Relaxed structures from a DFT study of interstitial O in amorphous InGaZnO4

They can include metastable forms and reference structures, such as a clean host or a free molecule. Learned potentials proposed many of the starting structures, and made any amorphous part.

A periodic cell (Ga24In24O97Zn24, charge -2), relaxed in HSE06:
169
Lattice="12.9591 0 0 0 12.9591 0 0 0 12.9591" pbc="T T T"
Ga 9.114 12.242 0.105
O 7.553 0.396 0.161
O 10.399 0.625 0.234
Zn 1.107 10.192 0.199
O 3.32 5.785 0.289
In 5.366 6.176 0.38
O 7.723 10.013 0.379
In 10.229 2.636 0.577
Zn 8.727 8.358 0.648
Zn 11.238 9.784 0.625
In 11.979 6.909 0.953
O 0.45 0.942 1.103
Zn 11.827 12.736 1.111
O 9.567 4.462 1.248
O 7.656 6.789 1.159
O 2.644 9.691 1.22
O 12.598 10.975 1.356
O 6.568 2.517 1.515
In 2.514 4.325 1.587
O 10.45 8.277 1.566
In 4.233 11.026 1.651
O 3.452 12.925 1.673
Ga 7.111 0.798 1.913
O 5.681 9.52 1.859
O 9.021 11.636 1.91
O 3.937 2.923 2.046
Ga 7.357 10.691 2.106
Zn 1.603 12.675 2.148
O 0.771 7.001 2.24
O 5.49 5.371 2.252
O 0.621 3.939 2.405
O 6.21 12.224 2.425
O 10.941 2.524 2.611
Ga 5.572 3.564 2.656
In 2.196 8.37 2.696
Ga 3.628 1.346 2.884
O 11.452 5.961 2.94
Ga 7.649 6.364 2.974
O 8.457 1.147 3.14
In 12.865 2.029 3.089
O 11.796 12.7 3.186
In 10.125 4.319 3.292
Ga 0.342 5.54 3.268
O 3.991 7.702 3.31
Ga 12.541 10.985 3.298
Zn 9.89 12.705 3.268
O 1.396 11.222 3.371
O 1.882 1.294 3.525
O 8.103 4.679 3.648
O 2.795 5.194 3.569
Zn 10.592 7.87 3.611
O 7.399 9.949 3.796
Ga 4.532 5.997 3.878
In 5.455 9.05 3.935
O 4.162 10.769 3.906
O 11.819 9.456 3.98
O 5.015 1.31 4.098
O 6.298 6.957 4.118
O 8.779 7.359 4.14
Zn 5.278 12.32 4.346
O 5.328 4.102 4.456
O 1.844 8.893 4.698
Ga 2.414 10.852 4.947
In 7.986 1.126 5.069
O 0.482 5.435 5.088
O 12.902 1.787 5.182
Zn 8.441 10.5 5.223
O 9.509 12.065 5.158
Zn 7.121 4.531 5.289
O 10.8 4.083 5.364
O 2.942 12.651 5.447
Ga 1.704 1.175 5.49
In 2.382 4.749 5.643
O 11.245 7.233 5.613
Ga 7.448 7.653 5.559
O 6.741 12.54 5.676
O 3.983 6.24 5.771
In 12.869 8.956 5.769
In 4.846 2.511 5.944
O 2.742 2.713 5.9
Ga 11.798 5.501 5.932
O 0.574 10.977 5.919
O 7.026 2.691 6.046
O 5.964 8.769 6.025
Zn 11.409 2.369 6.221
In 3.003 8.081 6.339
O 8.679 8.946 6.437
O 9.531 1.493 6.532
O 7.088 6.041 6.589
O 3.317 10.157 6.602
Ga 9.847 12.61 6.878
Ga 10.241 8.024 6.967
O 1.117 7.887 7.154
O 11.414 9.397 7.226
O 1.318 0.412 7.318
O 4.789 0.968 7.44
Ga 5.329 6.01 7.384
Ga 0.105 11.936 7.353
In 3.42 12.17 7.434
O 4.802 4.192 7.523
Ga 6.476 12.693 7.494
Zn 8.044 2.405 7.706
O 2.046 5.074 7.745
O 12.14 5.477 7.726
O 11.445 12.739 7.691
O 8.494 11.832 7.892
O 4.275 7.484 7.999
In 5.356 9.394 8.001
O 12.414 2.476 8.148
O 5.342 11.429 8.066
O 9.601 6.988 8.309
Zn 8.527 9.869 8.32
Zn 8.116 5.718 8.553
O 7.097 0.991 8.69
Zn 1.374 1.767 8.683
Ga 3.349 4.213 8.689
In 0.783 6.567 8.672
O 8.419 3.827 8.819
Ga 12.157 4.098 8.891
O 7.051 9.01 9.149
Zn 11.886 9.609 9.091
O 0.15 11.111 9.052
O 6.183 6.098 9.164
Zn 11.598 1.01 9.265
O 3.002 2.526 9.293
O 2.75 12.322 9.388
In 4.932 1.494 9.529
O 10.005 9.732 9.61
Zn 8.482 0.009 9.677
O 9.836 1.401 9.815
O 12.207 7.752 9.842
O 4.152 9.448 9.834
O 10.833 4.282 10.141
In 4.06 7.42 10.143
Ga 9.355 3.15 10.232
O 0.43 4.722 10.156
O 3.835 5.207 10.225
Ga 1.132 12.081 10.24
In 10.174 7.26 10.343
O 0.361 0.854 10.447
Zn 5.911 4.658 10.427
O 1.984 7.12 10.419
Zn 7.158 7.596 10.463
O 8.434 6.07 10.643
O 5.894 2.792 10.745
In 3.849 11.202 10.843
O 5.086 12.872 10.767
O 8.187 11.756 11.134
Ga 9.182 10.181 11.193
Zn 0.439 7.703 11.418
Ga 11.992 4.831 11.62
In 2.161 5.174 11.566
O 8.871 8.422 11.614
O 1.812 11.26 11.705
O 5.536 7.648 11.813
O 8.759 3.176 11.967
Zn 6.392 12.276 11.989
O 10.732 6.161 12.206
In 0.648 1.984 12.288
O 6.523 4.823 12.346
O 11.927 3.158 12.403
O 10.345 10.954 12.388
Zn 6.766 2.792 12.479
O 0.328 5.901 12.506
O 2.072 3.367 12.601
In 8.601 5.346 12.62
O 5.01 10.943 12.579
O 12.77 8.708 12.852
Zn 5.956 9.263 12.856
